Relaxed structures: Au2Al with Pd on 2 of 16 Au sites

The cell and atoms relaxed within their starting symmetry. The learned potential PET-MAD chose the sites of any additives.

The crystal (Al8Au14Pd2), relaxed in r2SCAN:
{"group": "Cc", "cell": {"a": 6.239, "b": 13.643, "c": 9.634, "beta": 108.88}, "sites": [["Al", "4a", 0.3502, 0.4387, 0.2185], ["Al", "4a", 0.3682, 0.0615, 0.7199], ["Al", "4a", 0.3841, 0.1938, 0.2834], ["Al", "4a", 0.3978, 0.3039, 0.7801], ["Au", "4a", 0.0381, 0.1997, 0.5744], ["Au", "4a", 0.0405, 0.2972, 0.0801], ["Au", "4a", 0.0561, 0.0788, 0.1168], ["Au", "4a", 0.0613, 0.412, 0.6182], ["Au", "4a", 0.1886, 0.1659, 0.8833], ["Au", "4a", 0.2075, 0.4518, 0.9209], ["Au", "4a", 0.2142, 0.0499, 0.4224], ["Pd", "4a", 0.1933, 0.3337, 0.3819]]}
